Relaxed surfaces of Y2ScNO3 (R3m)

Miller indices refer to the conventional cell with roughly a = 3.7 Å, c = 26.4 Å. A slab's termination, or an adsorbate's site, needn't be the most stable one. Unless it was free, the lattice is the bulk crystal's, which may come from another functional.

A (10-11) slab (4 N, 12 O, 4 Sc and 8 Y atoms), relaxed in r2SCAN with the first 14 atoms held:
28
Lattice="3.699 0 0 -1.8495 8.7783 0 0 0 26.7264" pbc="T T F"
O 1.849 8.038 10.83
Y 1.849 5.86 11.097
N 1.849 3.498 11.386
Y 1.849 0.5 11.753
O 0 5.759 12.185
Sc 0 3.413 12.472
O 0 1.415 12.717
O 0 8.428 14.009
Y 0 6.25 14.276
N 0 3.888 14.566
Y 0 0.89 14.933
O 1.849 6.149 15.364
Sc 1.849 3.803 15.652
O 1.849 1.804 15.897
O 0 7.631 7.82
Y 0 5.402 7.853
N 0 3.248 8.295
Y 1.849 8.719 8.704
O 1.849 5.504 8.963
Sc 1.849 3.014 9.253
O 1.849 1.006 9.58
O 0 0.044 17.244
Y 1.849 6.67 17.586
N 1.849 4.107 17.723
Y 1.849 1.435 18.032
Sc 0 4.143 18.643
O 0 6.258 18.61
O 0 2.205 19.072

A (11-20) slab (6 N, 18 O, 6 Sc and 12 Y atoms), relaxed in r2SCAN:
42
Lattice="6.4068 0 0 2.1356 8.7131 0 0 0 24.5475" pbc="T T F"
O 2.152 5.01 7.478
Y 6.485 5.389 7.515
O 2.109 0.887 7.698
Sc 2.045 2.879 7.839
N 6.425 3.047 7.847
O 6.778 7.535 7.887
Y 6.392 0.272 8.005
Y 3.149 5.529 9.343
Y 3.212 0.002 9.444
O 5.339 5.341 9.4
N 3.164 3.207 9.54
O 3.176 7.753 9.505
Sc 5.293 2.996 9.585
O 5.267 0.967 9.663
O 2.117 0.926 11.307
Sc 2.111 2.959 11.348
O 2.138 5.38 11.294
Y 6.388 5.545 11.336
N 6.392 3.214 11.395
O 6.381 7.729 11.377
Y 6.397 0.101 11.456
Y 3.194 0.101 13.091
O 5.321 0.926 13.24
Sc 5.314 2.959 13.2
N 3.189 3.214 13.152
Y 3.184 5.545 13.212
O 3.177 7.729 13.171
O 5.341 5.38 13.254
O 2.063 0.967 14.884
Sc 2.089 2.996 14.962
N 6.368 3.207 15.007
O 6.379 7.753 15.042
Y 0.008 0.002 15.103
O 2.136 5.341 15.148
Y 6.352 5.529 15.205
Y 3.188 0.272 16.542
Sc 5.248 2.879 16.708
N 3.222 3.047 16.7
O 3.575 7.535 16.661
O 5.312 0.887 16.849
Y 3.281 5.389 17.032
O 5.355 5.01 17.069
